Relaxed structures from a DFT study of the hcp Ru(0001) / 2.4 O atoms per nm² / CsCl-type NiAl(110) junction

They can include metastable forms and reference structures, such as a clean host or a free molecule. Learned potentials proposed many of the starting structures, and made any amorphous part.

The stack (Al34Ni34O2Ru65), relaxed in r2SCAN under constraints:
135
Lattice="7.0849 0 0 2.4468 11.5407 0 0 0 32" pbc="T T F"
Ru 3.029 0.592 6.5
Ru 0.493 1.479 6.5
Ru 5.041 2.367 6.5
Ru 2.504 3.255 6.5
Ru 7.052 4.143 6.5
Ru 4.515 5.03 6.5
Ru 1.979 5.918 6.5
Ru 6.527 6.806 6.5
Ru 3.99 7.694 6.5
Ru 8.538 8.581 6.5
Ru 6.001 9.469 6.5
Ru 3.465 10.357 6.5
Ru 8.013 11.245 6.5
Ru 0.003 0 8.635
Ru 4.551 0.888 8.635
Ru 2.014 1.776 8.635
Ru 6.562 2.663 8.635
Ru 4.026 3.551 8.635
Ru 1.489 4.439 8.635
Ru 6.037 5.327 8.635
Ru 3.5 6.214 8.635
Ru 8.048 7.102 8.635
Ru 5.512 7.99 8.635
Ru 2.975 8.878 8.635
Ru 7.523 9.765 8.635
Ru 4.986 10.653 8.635
Ru 3.022 0.599 10.774
Ru 0.493 1.484 10.77
Ru 5.031 2.373 10.776
Ru 2.507 3.25 10.779
Ru 7.042 4.142 10.777
Ru 4.515 5.031 10.773
Ru 1.973 5.918 10.773
Ru 6.52 6.806 10.776
Ru 3.983 7.695 10.775
Ru 8.533 8.584 10.778
Ru 5.997 9.466 10.771
Ru 3.456 10.36 10.774
Ru 8.009 11.246 10.763
Ru 7.082 0.007 12.898
Ru 4.531 0.893 12.899
Ru 2.004 1.771 12.937
Ru 6.558 2.656 12.907
Ru 1.482 4.423 12.898
Ru 6.031 5.316 12.937
Ru 3.49 6.206 12.908
Ru 8.041 7.101 12.92
Ru 5.5 7.986 12.925
Ru 2.971 8.887 12.929
Ru 7.519 9.776 12.922
Ru 4.967 10.667 12.884
Ru 4.025 3.561 12.95
Ru 3.032 0.58 15.029
Ru 0.459 1.471 15.038
Ru 5.047 2.338 15.019
Ru 2.504 3.273 15.036
Ru 7.069 4.114 15.035
Ru 4.501 5.048 15.02
Ru 1.962 5.893 15.004
Ru 6.541 6.797 14.955
Ru 3.953 7.678 14.996
Ru 8.578 8.58 14.993
Ru 5.97 9.486 14.98
Ru 3.464 10.393 15.025
Ru 8.006 11.284 14.998
Al 5.481 8.234 17.118
Ni 3.177 9.025 17.057
Al 7.494 10.06 17.109
Ni 4.953 10.692 17.146
Ni 4.461 0.906 17.206
Al 1.916 1.708 17.17
Ni 6.576 2.574 17.221
Al 4.166 3.444 17.172
Ni 1.801 4.423 17.238
Ni 9.459 11.517 17.173
Al 6.531 5.052 17.284
Al 1.868 7.01 17.267
O 5.569 6.517 17.558
O 7.445 8.276 17.586
Al 3.09 0.167 19.244
Al 5.46 1.766 19.231
Ni 3.062 2.635 19.22
Al 7.796 3.454 19.243
Al 3.101 5.108 19.223
Al 3.098 10.131 19.161
Ni 0.738 1.048 19.288
Ni 5.412 4.138 19.34
Ni 7.933 5.854 19.374
Al 5.414 6.693 19.355
Ni 3.084 7.625 19.364
Al 7.822 8.421 19.37
Ni 5.341 9.251 19.39
Ni 7.854 10.927 19.36
Al 6.606 0.187 21.3
Ni 4.247 0.979 21.294
Al 1.889 1.815 21.28
Ni 6.606 2.634 21.301
Al 4.235 3.43 21.305
Ni 1.911 4.27 21.316
Al 6.629 5.086 21.292
Ni 4.239 5.899 21.272
Al 1.917 6.764 21.321
Ni 6.627 7.56 21.258
Al 4.267 8.409 21.334
Ni 9.026 9.282 21.288
Al 6.642 10.058 21.297
Ni 4.29 10.898 21.284
Al 3.038 0.164 23.309
Ni 0.683 0.989 23.309
Al 5.412 1.813 23.309
Ni 3.057 2.637 23.309
Al 7.786 3.462 23.309
Ni 5.43 4.286 23.309
Al 3.075 5.11 23.309
Ni 7.804 5.935 23.309
Al 5.449 6.759 23.309
Ni 3.093 7.583 23.309
Al 7.823 8.408 23.309
Ni 5.467 9.232 23.309
Al 3.111 10.056 23.309
Ni 7.841 10.881 23.309
Al 6.581 0.164 25.326
Ni 4.225 0.989 25.326
Al 1.87 1.813 25.326
Ni 6.599 2.637 25.326
Al 4.244 3.462 25.326
Ni 1.888 4.286 25.326
Al 6.617 5.11 25.326
Ni 4.262 5.935 25.326
Al 1.906 6.759 25.326
Ni 6.636 7.583 25.326
Al 4.28 8.408 25.326
Ni 9.009 9.232 25.326
Al 6.654 10.056 25.326
Ni 4.298 10.881 25.326

The stack (Al34Ni34O2Ru65), relaxed in r2SCAN under constraints:
135
Lattice="7.0849 0 0 2.4468 11.5407 0 0 0 32" pbc="T T F"
Ru 3.029 0.592 6.5
Ru 0.493 1.479 6.5
Ru 5.041 2.367 6.5
Ru 2.504 3.255 6.5
Ru 7.052 4.143 6.5
Ru 4.515 5.03 6.5
Ru 1.979 5.918 6.5
Ru 6.527 6.806 6.5
Ru 3.99 7.694 6.5
Ru 8.538 8.581 6.5
Ru 6.001 9.469 6.5
Ru 3.465 10.357 6.5
Ru 8.013 11.245 6.5
Ru 0.003 0 8.635
Ru 4.551 0.888 8.635
Ru 2.014 1.776 8.635
Ru 6.562 2.663 8.635
Ru 4.026 3.551 8.635
Ru 1.489 4.439 8.635
Ru 6.037 5.327 8.635
Ru 3.5 6.214 8.635
Ru 8.048 7.102 8.635
Ru 5.512 7.99 8.635
Ru 2.975 8.878 8.635
Ru 7.523 9.765 8.635
Ru 4.986 10.653 8.635
Ru 3.022 0.599 10.782
Ru 0.491 1.483 10.776
Ru 5.038 2.372 10.773
Ru 2.508 3.255 10.774
Ru 7.05 4.147 10.777
Ru 4.522 5.024 10.754
Ru 1.977 5.927 10.776
Ru 6.538 6.806 10.761
Ru 3.982 7.699 10.764
Ru 8.538 8.587 10.771
Ru 5.999 9.477 10.769
Ru 3.451 10.364 10.763
Ru 8.007 11.241 10.78
Ru 7.068 0.009 12.922
Ru 4.54 0.902 12.896
Ru 2.013 1.778 12.932
Ru 6.564 2.677 12.914
Ru 4.04 3.549 12.924
Ru 1.488 4.431 12.892
Ru 6.066 5.33 12.916
Ru 3.515 6.206 12.884
Ru 8.047 7.102 12.948
Ru 5.515 7.984 12.856
Ru 2.972 8.883 12.936
Ru 7.498 9.772 12.937
Ru 4.961 10.669 12.91
Ru 3.025 0.597 15.018
Ru 0.483 1.507 15.015
Ru 5.057 2.36 15.021
Ru 2.515 3.284 15.005
Ru 7.085 4.146 15.043
Ru 4.566 5.035 15.019
Ru 2.036 5.884 14.984
Ru 6.577 6.735 15.04
Ru 3.948 7.662 14.979
Ru 8.556 8.625 15
Ru 5.946 9.553 14.995
Ru 3.413 10.379 15.035
Ru 7.963 11.25 15.034
O 5.553 8.003 16.225
Al 1.977 1.902 17.141
Ni 3.65 6.138 17.137
Al 8.329 6.824 17.136
Al 6.814 0.211 17.158
Ni 4.403 1.049 17.216
Ni 6.637 2.723 17.185
Al 4.22 3.653 17.156
Ni 1.667 4.395 17.187
Ni 6.279 5.252 17.172
Al 6.986 10.122 17.214
Ni 4.623 10.944 17.239
Al 4.146 8.615 17.287
O 7.987 8.587 17.335
Al 5.457 6.795 19.049
Al 3.14 0.292 19.236
Ni 0.765 1.108 19.208
Al 5.464 1.937 19.209
Ni 3.083 2.753 19.188
Al 7.757 3.563 19.196
Al 3.026 5.203 19.218
Al 7.903 8.528 19.2
Al 3.194 10.202 19.232
Ni 5.403 4.346 19.262
Ni 7.775 5.984 19.29
Ni 3.182 7.661 19.292
Ni 5.506 9.372 19.283
Ni 7.932 11.06 19.29
Ni 6.641 7.676 21.134
Al 1.919 1.928 21.225
Al 4.256 3.563 21.235
Ni 1.879 4.391 21.239
Ni 4.291 6.039 21.216
Al 1.924 6.86 21.235
Al 4.326 8.51 21.246
Ni 1.985 9.336 21.185
Al 6.714 10.159 21.244
Ni 4.368 10.996 21.248
Al 6.654 0.282 21.255
Ni 4.295 1.088 21.25
Ni 6.635 2.735 21.252
Al 6.615 5.206 21.25
Al 3.076 0.275 23.244
Ni 0.72 1.099 23.244
Al 5.449 1.924 23.244
Ni 3.094 2.748 23.244
Al 7.823 3.572 23.244
Ni 5.468 4.397 23.244
Al 3.112 5.221 23.244
Ni 7.841 6.045 23.244
Al 5.486 6.87 23.244
Ni 3.13 7.694 23.244
Al 7.86 8.518 23.244
Ni 5.504 9.343 23.244
Al 3.149 10.167 23.244
Ni 7.878 10.991 23.244
Al 6.618 0.275 25.261
Ni 4.262 1.099 25.261
Al 1.907 1.924 25.261
Ni 6.636 2.748 25.261
Al 4.281 3.572 25.261
Ni 1.925 4.397 25.261
Al 6.654 5.221 25.261
Ni 4.299 6.045 25.261
Al 1.943 6.87 25.261
Ni 6.673 7.694 25.261
Al 4.317 8.518 25.261
Ni 9.047 9.343 25.261
Al 6.691 10.167 25.261
Ni 4.335 10.991 25.261

The stack (Al34Ni34O2Ru65), relaxed in r2SCAN under constraints:
135
Lattice="7.0849 0 0 2.4468 11.5407 0 0 0 32" pbc="T T F"
Ru 3.029 0.592 6.5
Ru 0.493 1.479 6.5
Ru 5.041 2.367 6.5
Ru 2.504 3.255 6.5
Ru 7.052 4.143 6.5
Ru 4.515 5.03 6.5
Ru 1.979 5.918 6.5
Ru 6.527 6.806 6.5
Ru 3.99 7.694 6.5
Ru 8.538 8.581 6.5
Ru 6.001 9.469 6.5
Ru 3.465 10.357 6.5
Ru 8.013 11.245 6.5
Ru 0.003 0 8.635
Ru 4.551 0.888 8.635
Ru 2.014 1.776 8.635
Ru 6.562 2.663 8.635
Ru 4.026 3.551 8.635
Ru 1.489 4.439 8.635
Ru 6.037 5.327 8.635
Ru 3.5 6.214 8.635
Ru 8.048 7.102 8.635
Ru 5.512 7.99 8.635
Ru 2.975 8.878 8.635
Ru 7.523 9.765 8.635
Ru 4.986 10.653 8.635
Ru 3.026 0.595 10.78
Ru 0.487 1.483 10.774
Ru 5.042 2.366 10.774
Ru 2.504 3.258 10.768
Ru 7.057 4.141 10.766
Ru 4.514 5.032 10.774
Ru 1.988 5.917 10.768
Ru 6.517 6.813 10.768
Ru 3.99 7.696 10.778
Ru 8.533 8.581 10.779
Ru 5.993 9.471 10.779
Ru 3.452 10.356 10.782
Ru 8.004 11.251 10.783
Ru 7.058 0.013 12.918
Ru 4.539 0.883 12.935
Ru 2.005 1.792 12.903
Ru 6.571 2.667 12.924
Ru 4.018 3.541 12.907
Ru 1.509 4.429 12.895
Ru 6.05 5.324 12.884
Ru 3.514 6.224 12.947
Ru 8.05 7.082 12.886
Ru 5.503 8.001 12.949
Ru 2.959 8.871 12.919
Ru 7.504 9.768 12.911
Ru 4.964 10.657 12.907
Ru 2.991 0.596 15.025
Ru 0.49 1.486 15.022
Ru 5.044 2.392 15.01
Ru 2.524 3.269 15.032
Ru 7.105 4.192 15.005
Ru 4.583 4.983 14.981
Ru 2.011 5.916 15.002
Ru 6.543 6.789 15
Ru 3.968 7.728 15.045
Ru 8.494 8.542 14.981
Ru 5.974 9.51 14.991
Ru 3.41 10.354 15.018
Ru 7.98 11.227 15.031
Al 4.288 1.11 17.121
Al 6.601 2.891 17.136
Ni 1.683 4.524 17.124
Al 3.872 6.019 17.096
Al 6.391 8.067 17.133
Al 2.127 9.514 17.126
Ni 6.691 0.393 17.233
Ni 1.907 2.018 17.196
Ni 4.116 3.58 17.172
Ni 6.351 5.394 17.175
Ni 1.666 7.094 17.182
Al 4.368 11.172 17.171
O 4.793 8.144 18.118
O 6.816 9.578 18.145
Al 7.744 6.07 19.106
Al 3.153 7.811 19.108
Al 7.733 11.013 19.089
Al 0.626 1.255 19.225
Ni 5.325 1.962 19.164
Al 2.959 2.898 19.183
Ni 7.695 3.666 19.221
Al 5.319 4.413 19.176
Ni 2.986 5.335 19.211
Ni 3.026 10.375 19.246
Ni 2.94 0.445 19.265
Ni 5.446 6.761 19.349
Ni 7.979 8.475 19.309
Al 5.348 9.517 19.265
Ni 6.488 0.374 21.205
Al 4.16 1.211 21.224
Ni 1.816 2.041 21.237
Al 6.515 2.847 21.213
Ni 4.153 3.665 21.24
Al 1.801 4.511 21.225
Ni 6.528 5.318 21.202
Al 4.167 6.133 21.246
Ni 1.856 6.984 21.181
Al 6.591 7.797 21.239
Ni 4.229 8.63 21.237
Al 8.966 9.464 21.244
Ni 6.585 10.292 21.234
Al 4.218 11.119 21.258
Ni 2.964 0.389 23.24
Al 0.608 1.213 23.24
Ni 5.338 2.038 23.24
Al 2.982 2.862 23.24
Ni 7.712 3.686 23.24
Al 5.356 4.511 23.24
Ni 3 5.335 23.24
Al 7.73 6.159 23.24
Ni 5.374 6.984 23.24
Al 3.019 7.808 23.24
Ni 7.748 8.632 23.24
Al 5.392 9.457 23.24
Ni 3.037 10.281 23.24
Al 7.766 11.105 23.24
Ni 6.506 0.389 25.258
Al 4.151 1.213 25.258
Ni 1.795 2.038 25.258
Al 6.525 2.862 25.258
Ni 4.169 3.686 25.258
Al 1.814 4.511 25.258
Ni 6.543 5.335 25.258
Al 4.187 6.159 25.258
Ni 1.832 6.984 25.258
Al 6.561 7.808 25.258
Ni 4.206 8.632 25.258
Al 8.935 9.457 25.258
Ni 6.579 10.281 25.258
Al 4.224 11.105 25.258

The stack (Al35Ni35O2Ru65), relaxed in r2SCAN under constraints:
137
Lattice="7.0849 0 0 2.4468 11.5407 0 0 0 32" pbc="T T F"
Ru 3.029 0.592 6.5
Ru 0.493 1.479 6.5
Ru 5.041 2.367 6.5
Ru 2.504 3.255 6.5
Ru 7.052 4.143 6.5
Ru 4.515 5.03 6.5
Ru 1.979 5.918 6.5
Ru 6.527 6.806 6.5
Ru 3.99 7.694 6.5
Ru 8.538 8.581 6.5
Ru 6.001 9.469 6.5
Ru 3.465 10.357 6.5
Ru 8.013 11.245 6.5
Ru 0.003 0 8.635
Ru 4.551 0.888 8.635
Ru 2.014 1.776 8.635
Ru 6.562 2.663 8.635
Ru 4.026 3.551 8.635
Ru 1.489 4.439 8.635
Ru 6.037 5.327 8.635
Ru 3.5 6.214 8.635
Ru 8.048 7.102 8.635
Ru 5.512 7.99 8.635
Ru 2.975 8.878 8.635
Ru 7.523 9.765 8.635
Ru 4.986 10.653 8.635
Ru 3.019 0.602 10.78
Ru 0.484 1.487 10.787
Ru 5.034 2.373 10.79
Ru 2.503 3.26 10.788
Ru 7.051 4.137 10.786
Ru 4.515 5.027 10.783
Ru 1.983 5.91 10.769
Ru 6.527 6.801 10.773
Ru 3.995 7.686 10.766
Ru 8.534 8.578 10.761
Ru 6.005 9.467 10.764
Ru 3.457 10.359 10.764
Ru 8.007 11.251 10.771
Ru 7.07 0.004 12.91
Ru 4.533 0.899 12.915
Ru 1.978 1.802 12.922
Ru 6.54 2.663 12.944
Ru 1.484 4.428 12.944
Ru 6.039 5.323 12.917
Ru 3.509 6.2 12.924
Ru 8.054 7.101 12.893
Ru 5.525 7.977 12.904
Ru 2.969 8.869 12.862
Ru 7.531 9.758 12.892
Ru 4.97 10.651 12.873
Ru 4.01 3.557 12.952
Ru 6.005 9.527 14.941
Ru 3.468 10.348 14.938
Ru 2.979 0.569 14.956
Ru 4.535 5.029 15.031
Ru 1.979 5.941 14.993
Ru 6.578 6.804 15.012
Ru 4.011 7.723 14.979
Ru 8.549 8.578 15.013
Ru 7.969 11.271 15.009
Ru 0.442 1.465 15.053
Ru 4.994 2.349 15.079
Ru 2.476 3.252 15.066
Ru 7.033 4.162 15.075
Al 5.709 8.019 17.045
Ni 3.067 8.927 16.988
Al 3.52 6.335 17.087
Ni 5.943 10.985 17.081
Al 3.602 1.701 17.217
Al 1.295 4.769 17.214
Al 8.125 9.885 17.196
Al 3.59 11.485 17.185
Ni 5.929 0.807 17.312
Ni 1.232 2.396 17.311
Al 6.035 3.204 17.26
Ni 3.719 4.005 17.306
Ni 6.007 5.634 17.29
Ni 8.313 7.184 17.259
O 6.498 9.375 17.985
O 4.356 8.418 18.343
Ni 2.45 0.662 19.236
Ni 2.454 10.59 19.24
Al 7.199 1.516 19.307
Ni 4.843 2.359 19.318
Al 2.488 3.155 19.303
Ni 7.249 3.97 19.318
Al 4.868 4.736 19.315
Ni 2.521 5.618 19.264
Al 7.278 6.389 19.307
Al 2.613 8.062 19.27
Al 4.993 9.835 19.291
Al 7.28 11.506 19.348
Ni 4.985 7.022 19.528
Ni 7.454 8.802 19.575
Al 3.66 1.483 21.332
Ni 1.331 2.296 21.331
Al 6.058 3.134 21.341
Ni 3.688 3.926 21.348
Al 1.35 4.782 21.334
Ni 6.069 5.583 21.349
Ni 8.479 7.268 21.343
Ni 6.113 10.547 21.318
Al 3.742 11.379 21.302
Ni 6.038 0.689 21.361
Al 3.691 6.401 21.377
Al 6.103 8.068 21.395
Ni 3.763 8.919 21.355
Al 8.521 9.768 21.383
Ni 2.497 0.664 23.36
Al 7.227 1.489 23.36
Ni 4.871 2.313 23.36
Al 2.516 3.137 23.36
Ni 7.245 3.962 23.36
Al 4.889 4.786 23.36
Ni 2.534 5.61 23.36
Al 7.263 6.435 23.36
Ni 4.908 7.259 23.36
Al 2.552 8.083 23.36
Ni 7.281 8.908 23.36
Al 4.926 9.732 23.36
Ni 2.57 10.556 23.36
Al 7.3 11.381 23.36
Ni 6.04 0.664 25.377
Al 3.684 1.489 25.377
Ni 1.329 2.313 25.377
Al 6.058 3.137 25.377
Ni 3.702 3.962 25.377
Al 1.347 4.786 25.377
Ni 6.076 5.61 25.377
Al 3.721 6.435 25.377
Ni 8.45 7.259 25.377
Al 6.095 8.083 25.377
Ni 3.739 8.908 25.377
Al 8.468 9.732 25.377
Ni 6.113 10.556 25.377
Al 3.757 11.381 25.377

The stack (Al34Ni34O2Ru65), relaxed in r2SCAN under constraints:
135
Lattice="7.0849 0 0 2.4468 11.5407 0 0 0 32" pbc="T T F"
Ru 3.029 0.592 6.5
Ru 0.493 1.479 6.5
Ru 5.041 2.367 6.5
Ru 2.504 3.255 6.5
Ru 7.052 4.143 6.5
Ru 4.515 5.03 6.5
Ru 1.979 5.918 6.5
Ru 6.527 6.806 6.5
Ru 3.99 7.694 6.5
Ru 8.538 8.581 6.5
Ru 6.001 9.469 6.5
Ru 3.465 10.357 6.5
Ru 8.013 11.245 6.5
Ru 0.003 0 8.635
Ru 4.551 0.888 8.635
Ru 2.014 1.776 8.635
Ru 6.562 2.663 8.635
Ru 4.026 3.551 8.635
Ru 1.489 4.439 8.635
Ru 6.037 5.327 8.635
Ru 3.5 6.214 8.635
Ru 8.048 7.102 8.635
Ru 5.512 7.99 8.635
Ru 2.975 8.878 8.635
Ru 7.523 9.765 8.635
Ru 4.986 10.653 8.635
Ru 3.035 0.589 10.769
Ru 0.488 1.479 10.776
Ru 5.047 2.366 10.774
Ru 2.494 3.26 10.765
Ru 7.051 4.15 10.781
Ru 4.511 5.033 10.78
Ru 1.971 5.922 10.775
Ru 6.522 6.811 10.773
Ru 3.989 7.703 10.781
Ru 8.54 8.581 10.765
Ru 5.998 9.47 10.777
Ru 3.47 10.352 10.773
Ru 8.012 11.246 10.769
Ru 4.562 0.878 12.911
Ru 2.022 1.767 12.881
Ru 6.581 2.671 12.93
Ru 4.021 3.533 12.902
Ru 1.479 4.444 12.933
Ru 6.027 5.331 12.918
Ru 3.488 6.236 12.904
Ru 8.032 7.116 12.917
Ru 5.486 8 12.936
Ru 2.98 8.874 12.933
Ru 7.521 9.768 12.891
Ru 4.993 10.655 12.925
Ru 2.457 11.533 12.9
Ru 1.954 5.929 14.949
Ru 3.064 0.63 15.009
Ru 0.539 1.452 14.986
Ru 5.067 2.382 14.98
Ru 2.496 3.234 15.018
Ru 7.034 4.153 15.03
Ru 4.546 4.927 14.988
Ru 6.5 6.824 15.027
Ru 8.525 8.627 15.042
Ru 6.028 9.488 15.018
Ru 3.466 10.366 15.03
Ru 8.058 11.229 15
Ru 3.982 7.744 15.109
O 3.564 6.1 16.384
Al 4.93 0.94 17.136
Al 5.047 10.747 17.143
Ni 0.22 0.085 17.175
Ni 2.596 1.874 17.237
Al 7.339 2.66 17.18
Al 2.657 4.516 17.237
Al 5.281 5.91 17.231
Al 7.832 7.438 17.184
Ni 5.497 8.279 17.195
Ni 2.888 9.076 17.173
Ni 7.563 9.924 17.2
Ni 5.002 3.501 17.258
O 1.365 5.768 17.533
Al 3.875 7.616 19.066
Ni 3.804 0.138 19.17
Al 1.453 0.933 19.176
Ni 6.184 1.776 19.17
Al 3.848 2.61 19.211
Al 6.26 4.235 19.234
Al 6.297 9.225 19.235
Ni 3.914 10.052 19.233
Al 8.647 10.846 19.175
Ni 1.526 3.342 19.291
Ni 3.973 5.051 19.313
Al 1.535 5.906 19.315
Ni 6.175 6.785 19.32
Ni 8.63 8.429 19.295
Ni 0.293 0.14 21.23
Al 5.024 0.949 21.212
Ni 2.67 1.769 21.242
Al 7.396 2.587 21.244
Ni 7.42 5.064 21.205
Ni 2.769 6.751 21.182
Ni 5.073 8.387 21.237
Al 2.744 9.217 21.248
Ni 7.481 10.034 21.244
Al 5.105 10.853 21.225
Ni 5.052 3.412 21.252
Al 2.704 4.249 21.251
Al 5.082 5.908 21.279
Al 7.452 7.562 21.254
Ni 3.848 0.133 23.25
Al 1.493 0.957 23.25
Ni 6.222 1.781 23.25
Al 3.866 2.606 23.25
Ni 1.511 3.43 23.25
Al 6.24 4.254 23.25
Ni 3.885 5.079 23.25
Al 1.529 5.903 23.25
Ni 6.258 6.727 23.25
Al 3.903 7.552 23.25
Ni 8.632 8.376 23.25
Al 6.277 9.2 23.25
Ni 3.921 10.025 23.25
Al 8.651 10.849 23.25
Ni 0.306 0.133 25.267
Al 5.035 0.957 25.267
Ni 2.68 1.781 25.267
Al 7.409 2.606 25.267
Ni 5.053 3.43 25.267
Al 2.698 4.254 25.267
Ni 7.427 5.079 25.267
Al 5.072 5.903 25.267
Ni 2.716 6.727 25.267
Al 7.445 7.552 25.267
Ni 5.09 8.376 25.267
Al 2.734 9.2 25.267
Ni 7.464 10.025 25.267
Al 5.108 10.849 25.267

The stack (Al34Ni34O2Ru65), relaxed in r2SCAN under constraints:
135
Lattice="7.0849 0 0 2.4468 11.5407 0 0 0 32" pbc="T T F"
Ru 3.029 0.592 6.5
Ru 0.493 1.479 6.5
Ru 5.041 2.367 6.5
Ru 2.504 3.255 6.5
Ru 7.052 4.143 6.5
Ru 4.515 5.03 6.5
Ru 1.979 5.918 6.5
Ru 6.527 6.806 6.5
Ru 3.99 7.694 6.5
Ru 8.538 8.581 6.5
Ru 6.001 9.469 6.5
Ru 3.465 10.357 6.5
Ru 8.013 11.245 6.5
Ru 0.003 0 8.635
Ru 4.551 0.888 8.635
Ru 2.014 1.776 8.635
Ru 6.562 2.663 8.635
Ru 4.026 3.551 8.635
Ru 1.489 4.439 8.635
Ru 6.037 5.327 8.635
Ru 3.5 6.214 8.635
Ru 8.048 7.102 8.635
Ru 5.512 7.99 8.635
Ru 2.975 8.878 8.635
Ru 7.523 9.765 8.635
Ru 4.986 10.653 8.635
Ru 3.021 0.584 10.776
Ru 0.499 1.474 10.772
Ru 5.034 2.369 10.761
Ru 2.502 3.249 10.766
Ru 7.041 4.144 10.767
Ru 4.511 5.033 10.774
Ru 1.966 5.92 10.777
Ru 6.516 6.807 10.782
Ru 3.98 7.702 10.787
Ru 8.536 8.585 10.78
Ru 5.995 9.474 10.782
Ru 3.464 10.36 10.781
Ru 8.015 11.247 10.78
Ru 0.009 0.009 12.925
Ru 4.53 0.886 12.884
Ru 2.02 1.761 12.93
Ru 6.56 2.657 12.888
Ru 4.026 3.548 12.899
Ru 1.474 4.425 12.882
Ru 6.017 5.328 12.912
Ru 3.477 6.22 12.899
Ru 8.028 7.111 12.902
Ru 5.498 8.001 12.923
Ru 2.963 8.89 12.942
Ru 7.524 9.778 12.911
Ru 4.975 10.651 12.967
Ru 3.062 0.578 15.038
Ru 0.514 1.539 15.023
Ru 5.066 2.353 14.98
Ru 2.526 3.3 14.983
Ru 7.054 4.123 14.959
Ru 4.476 5.085 15.012
Ru 1.941 5.877 14.979
Ru 6.477 6.809 15.024
Ru 3.979 7.66 15.019
Ru 8.494 8.522 15.005
Ru 6.052 9.434 15.047
Ru 3.429 10.362 15.034
Ru 8.002 11.333 15.011
Al 2.277 1.913 17.14
Al 4.703 3.688 17.14
Al 4.69 9.014 17.139
Al 8.124 10.073 17.117
Ni 7.147 0.491 17.239
Ni 4.768 1.109 17.186
Ni 7.045 2.898 17.185
Ni 2.385 4.562 17.205
Al 7.114 5.416 17.154
Ni 4.805 6.462 17.225
Al 2.414 7.125 17.163
O 3.005 10.048 17.229
Ni 7.087 7.925 17.259
O 5.139 10.397 18.276
Al 3.474 0.315 19.081
Al 5.909 2.008 19.145
Ni 3.52 2.818 19.13
Al 3.462 10.426 19.054
Al 1.199 3.719 19.168
Ni 5.931 4.483 19.166
Al 3.613 5.326 19.155
Ni 8.376 6.146 19.176
Al 5.989 6.929 19.245
Ni 1.17 1.322 19.315
Ni 3.639 7.754 19.285
Al 8.377 8.568 19.303
Ni 8.224 11.146 19.325
Ni 6.142 9.271 19.438
Al 7.075 0.418 21.248
Ni 4.689 1.198 21.202
Al 2.375 2.054 21.235
Ni 7.099 2.88 21.225
Al 4.745 3.658 21.194
Ni 2.415 4.52 21.213
Al 7.136 5.324 21.215
Ni 4.76 6.11 21.236
Ni 2.521 9.499 21.153
Al 2.423 6.978 21.251
Ni 7.14 7.787 21.268
Al 4.786 8.615 21.269
Al 7.18 10.283 21.3
Ni 4.789 11.128 21.251
Al 3.543 0.393 23.248
Ni 1.187 1.217 23.248
Al 5.916 2.041 23.248
Ni 3.561 2.866 23.248
Al 1.205 3.69 23.248
Ni 5.935 4.514 23.248
Al 3.579 5.339 23.248
Ni 8.309 6.163 23.248
Al 5.953 6.987 23.248
Ni 3.597 7.812 23.248
Al 8.327 8.636 23.248
Ni 5.971 9.46 23.248
Al 3.616 10.285 23.248
Ni 8.345 11.109 23.248
Al 7.085 0.393 25.265
Ni 4.73 1.217 25.265
Al 2.374 2.041 25.265
Ni 7.103 2.866 25.265
Al 4.748 3.69 25.265
Ni 2.392 4.514 25.265
Al 7.122 5.339 25.265
Ni 4.766 6.163 25.265
Al 2.411 6.987 25.265
Ni 7.14 7.812 25.265
Al 4.784 8.636 25.265
Ni 2.429 9.46 25.265
Al 7.158 10.285 25.265
Ni 4.803 11.109 25.265
